Relaxed structures from a DFT study of these cases:
- Ti in place of one Si atom in the top plane of the Ni/Si-terminated NiSi(010) surface; axes b < a < c
- Ti in place of one Si atom 1.6 Å below the Ni/Si-terminated NiSi(010) surface; axes b < a < c
- Ti in place of one Si atom 3.3 Å below the Ni/Si-terminated NiSi(010) surface; axes b < a < c
- Ti in place of one Si atom 5.0 Å below the Ni/Si-terminated NiSi(010) surface; axes b < a < c

They can include metastable forms, forms that only their symmetry keeps from distorting, and reference structures, such as a clean host or a free molecule. Many lattices were held, and may come from another functional. Learned potentials proposed many of the starting structures, and made any amorphous part.

A slab (28 Ni, 27 Si and 1 Ti atoms), relaxed in rev-vdW-DF2 with the first 16 atoms held:
56
Lattice="7.6088 0 0 -0.6272 7.5829 0 0 0 23.6" pbc="T T F"
Ni 6.301 1.15 5.5
Ni 0.941 2.583 5.5
Si 3.208 2.787 5.5
Si 6.317 3.427 5.5
Ni 2.183 4.942 5.5
Ni 4.431 6.374 5.5
Si 6.699 6.578 5.5
Si 2.199 7.218 5.5
Si 4.782 0.365 7.181
Si 0.283 1.005 7.181
Ni 2.55 1.209 7.181
Ni 4.799 2.641 7.181
Si 0.664 4.156 7.181
Si 3.774 4.796 7.181
Ni 6.041 5 7.181
Ni 0.681 6.433 7.181
Si 3.195 2.794 8.832
Si 6.32 3.412 8.835
Si 6.694 6.582 8.842
Si 2.199 7.202 8.841
Ni 6.295 1.138 8.868
Ni 0.929 2.573 8.866
Ni 2.167 4.931 8.885
Ni 4.426 6.364 8.861
Si 4.771 0.363 10.521
Si 0.284 0.998 10.53
Ni 2.556 1.218 10.506
Ni 4.797 2.642 10.513
Si 0.634 4.148 10.534
Si 3.786 4.773 10.518
Ni 6.043 4.997 10.514
Ni 0.673 6.44 10.544
Ni 2.179 4.924 12.138
Ni 6.281 1.145 12.181
Ni 0.923 2.569 12.202
Si 3.196 2.781 12.21
Si 6.297 3.417 12.21
Ni 4.413 6.367 12.194
Si 6.653 6.595 12.183
Si 2.25 7.231 12.171
Ni 0.705 6.429 13.704
Si 4.797 0.388 13.927
Si 0.277 0.963 13.877
Ni 2.557 1.176 13.881
Ni 4.786 2.664 13.878
Si 0.605 4.165 13.878
Si 3.754 4.799 13.864
Ni 6.029 5.032 13.852
Ni 6.329 1.099 15.438
Ni 0.874 2.547 15.425
Ni 2.096 4.922 15.392
Ni 4.436 6.346 15.394
Si 3.129 2.885 15.459
Si 6.338 3.492 15.597
Si 2.207 7.143 15.568
Ti 7.017 6.506 15.687

A slab (28 Ni, 27 Si and 1 Ti atoms), relaxed in rev-vdW-DF2 with the first 16 atoms held:
56
Lattice="7.6088 0 0 -0.6272 7.5829 0 0 0 23.6" pbc="T T F"
Ni 6.301 1.15 5.5
Ni 0.941 2.583 5.5
Si 3.208 2.787 5.5
Si 6.317 3.427 5.5
Ni 2.183 4.942 5.5
Ni 4.431 6.374 5.5
Si 6.699 6.578 5.5
Si 2.199 7.218 5.5
Si 4.782 0.365 7.181
Si 0.283 1.005 7.181
Ni 2.55 1.209 7.181
Ni 4.799 2.641 7.181
Si 0.664 4.156 7.181
Si 3.774 4.796 7.181
Ni 6.041 5 7.181
Ni 0.681 6.433 7.181
Si 3.189 2.802 8.822
Si 6.323 3.418 8.843
Si 6.687 6.572 8.844
Si 2.196 7.204 8.841
Ni 6.296 1.139 8.858
Ni 0.931 2.581 8.862
Ni 2.168 4.931 8.877
Ni 4.418 6.356 8.87
Si 4.754 0.368 10.505
Si 0.291 1.009 10.519
Ni 2.558 1.224 10.508
Ni 4.782 2.637 10.489
Ni 6.038 4.989 10.532
Ni 0.682 6.445 10.539
Si 0.685 4.16 10.561
Si 3.757 4.778 10.559
Si 6.318 3.356 12.138
Si 6.644 6.617 12.139
Ni 6.274 1.132 12.163
Ni 0.934 2.551 12.209
Si 3.198 2.809 12.216
Ni 4.395 6.389 12.178
Si 2.226 7.262 12.213
Ni 2.206 4.944 12.254
Ni 6.018 4.99 13.651
Ni 0.651 6.422 13.674
Si 4.785 0.483 13.846
Si 0.254 0.901 13.924
Ni 2.576 1.224 13.927
Ni 4.746 2.782 13.894
Si 0.579 4.157 13.858
Si 3.838 5.207 14.163
Si 3.034 3.079 15.335
Ni 6.214 1.224 15.407
Ni 0.861 2.506 15.389
Ni 1.96 5.086 15.415
Si 6.371 3.605 15.602
Ti 6.344 6.382 15.567
Ni 3.687 6.956 15.658
Si 1.297 7.358 15.746

A slab (28 Ni, 27 Si and 1 Ti atoms), relaxed in rev-vdW-DF2 with the first 16 atoms held:
56
Lattice="7.6088 0 0 -0.6272 7.5829 0 0 0 23.6" pbc="T T F"
Ni 6.301 1.15 5.5
Ni 0.941 2.583 5.5
Si 3.208 2.787 5.5
Si 6.317 3.427 5.5
Ni 2.183 4.942 5.5
Ni 4.431 6.374 5.5
Si 6.699 6.578 5.5
Si 2.199 7.218 5.5
Si 4.782 0.365 7.181
Si 0.283 1.005 7.181
Ni 2.55 1.209 7.181
Ni 4.799 2.641 7.181
Si 0.664 4.156 7.181
Si 3.774 4.796 7.181
Ni 6.041 5 7.181
Ni 0.681 6.433 7.181
Si 3.199 2.784 8.832
Si 6.334 3.407 8.823
Si 6.701 6.587 8.849
Si 2.189 7.204 8.843
Ni 6.291 1.137 8.887
Ni 0.938 2.573 8.855
Ni 2.163 4.931 8.857
Ni 4.422 6.369 8.895
Si 4.738 0.384 10.53
Si 0.317 1.001 10.509
Ni 2.557 1.221 10.516
Ni 4.799 2.652 10.523
Si 0.647 4.157 10.526
Si 3.758 4.716 10.481
Ni 6.056 4.986 10.485
Ni 0.684 6.451 10.563
Ni 4.406 6.289 12.026
Ni 6.299 1.203 12.089
Ni 0.939 2.598 12.204
Si 6.315 3.47 12.222
Ni 2.175 4.92 12.172
Si 6.653 6.633 12.205
Si 2.225 7.217 12.238
Si 3.211 2.728 12.26
Si 3.782 4.815 13.847
Si 0.182 1.063 13.898
Ni 2.557 1.128 13.945
Ni 4.844 2.643 13.868
Si 0.613 4.216 13.864
Ni 6.006 5.114 13.866
Ni 0.627 6.478 13.917
Ti 5.017 0.139 14.005
Ni 0.917 2.623 15.385
Ni 2.172 4.858 15.412
Si 3.212 2.797 15.463
Ni 6.286 1.295 15.609
Si 6.365 3.566 15.607
Si 6.587 6.755 15.566
Si 2.265 7.107 15.558
Ni 4.376 6.103 15.697

A slab (28 Ni, 27 Si and 1 Ti atoms), relaxed in rev-vdW-DF2 with the first 16 atoms held:
56
Lattice="7.6088 0 0 -0.6272 7.5829 0 0 0 23.6" pbc="T T F"
Ni 6.301 1.15 5.5
Ni 0.941 2.583 5.5
Si 3.208 2.787 5.5
Si 6.317 3.427 5.5
Ni 2.183 4.942 5.5
Ni 4.431 6.374 5.5
Si 6.699 6.578 5.5
Si 2.199 7.218 5.5
Si 4.782 0.365 7.181
Si 0.283 1.005 7.181
Ni 2.55 1.209 7.181
Ni 4.799 2.641 7.181
Si 0.664 4.156 7.181
Si 3.774 4.796 7.181
Ni 6.041 5 7.181
Ni 0.681 6.433 7.181
Ni 6.299 1.128 8.848
Si 3.182 2.805 8.838
Si 6.38 3.427 8.795
Si 6.682 6.58 8.836
Si 2.188 7.188 8.827
Ni 0.928 2.568 8.874
Ni 2.165 4.933 8.861
Ni 4.406 6.367 8.913
Ni 4.872 2.68 10.371
Si 4.703 0.404 10.543
Ni 2.492 1.2 10.45
Ni 6.066 5.001 10.508
Ni 0.652 6.429 10.541
Si 0.237 0.981 10.552
Si 0.703 4.146 10.573
Si 3.775 4.757 10.553
Ni 6.18 1.19 12.188
Ni 0.962 2.53 12.188
Si 6.305 3.448 12.215
Ni 2.235 4.92 12.234
Ni 4.373 6.412 12.23
Si 6.633 6.588 12.208
Si 2.137 7.269 12.219
Ti 3.487 2.576 12.327
Si 0.18 1.011 13.878
Si 0.682 4.115 13.854
Si 3.822 4.792 13.926
Ni 6.119 5.025 13.922
Ni 0.616 6.415 13.861
Si 4.741 0.536 13.972
Ni 2.411 1.118 13.973
Ni 5.054 2.791 14.19
Si 3.18 2.821 15.432
Ni 2.132 4.881 15.436
Ni 4.4 6.416 15.384
Ni 0.943 2.531 15.456
Si 2.232 7.122 15.53
Ni 6.351 1.131 15.566
Si 6.688 6.623 15.595
Si 6.582 3.542 15.774

A slab (28 Ni, 27 Si and 1 Ti atoms), relaxed in rev-vdW-DF2 with the first 16 atoms held:
56
Lattice="7.6088 0 0 -0.6272 7.5829 0 0 0 23.6" pbc="T T F"
Ni 6.301 1.15 5.5
Ni 0.941 2.583 5.5
Si 3.208 2.787 5.5
Si 6.317 3.427 5.5
Ni 2.183 4.942 5.5
Ni 4.431 6.374 5.5
Si 6.699 6.578 5.5
Si 2.199 7.218 5.5
Si 4.782 0.365 7.181
Si 0.283 1.005 7.181
Ni 2.55 1.209 7.181
Ni 4.799 2.641 7.181
Si 0.664 4.156 7.181
Si 3.774 4.796 7.181
Ni 6.041 5 7.181
Ni 0.681 6.433 7.181
Ni 0.927 2.521 8.763
Si 6.317 3.422 8.848
Ni 2.177 4.987 8.831
Ni 6.295 1.128 8.897
Si 3.184 2.821 8.861
Ni 4.42 6.387 8.896
Si 6.704 6.542 8.886
Si 2.196 7.258 8.881
Si 4.762 0.4 10.564
Si 0.283 1.023 10.581
Ni 2.524 1.301 10.574
Ni 4.777 2.685 10.582
Ti 0.774 3.945 10.625
Si 3.697 4.819 10.575
Ni 6.045 4.964 10.567
Ni 0.712 6.437 10.565
Ni 6.288 1.122 12.247
Ni 4.429 6.395 12.226
Si 6.707 6.541 12.232
Si 3.146 2.825 12.286
Si 6.3 3.432 12.311
Ni 2.197 5.019 12.33
Si 2.203 7.278 12.252
Ni 0.894 2.479 12.481
Ni 4.766 2.645 13.91
Si 0.638 4.213 13.945
Ni 0.674 6.456 13.946
Si 4.799 0.351 13.961
Si 0.233 0.896 14.02
Ni 2.564 1.158 13.998
Si 3.809 4.85 13.981
Ni 6.042 5.036 13.986
Ni 0.899 2.553 15.411
Si 3.14 2.866 15.534
Si 6.371 3.375 15.544
Ni 2.157 4.928 15.492
Ni 6.244 1.104 15.556
Ni 4.417 6.372 15.57
Si 2.282 7.18 15.632
Si 6.692 6.615 15.701
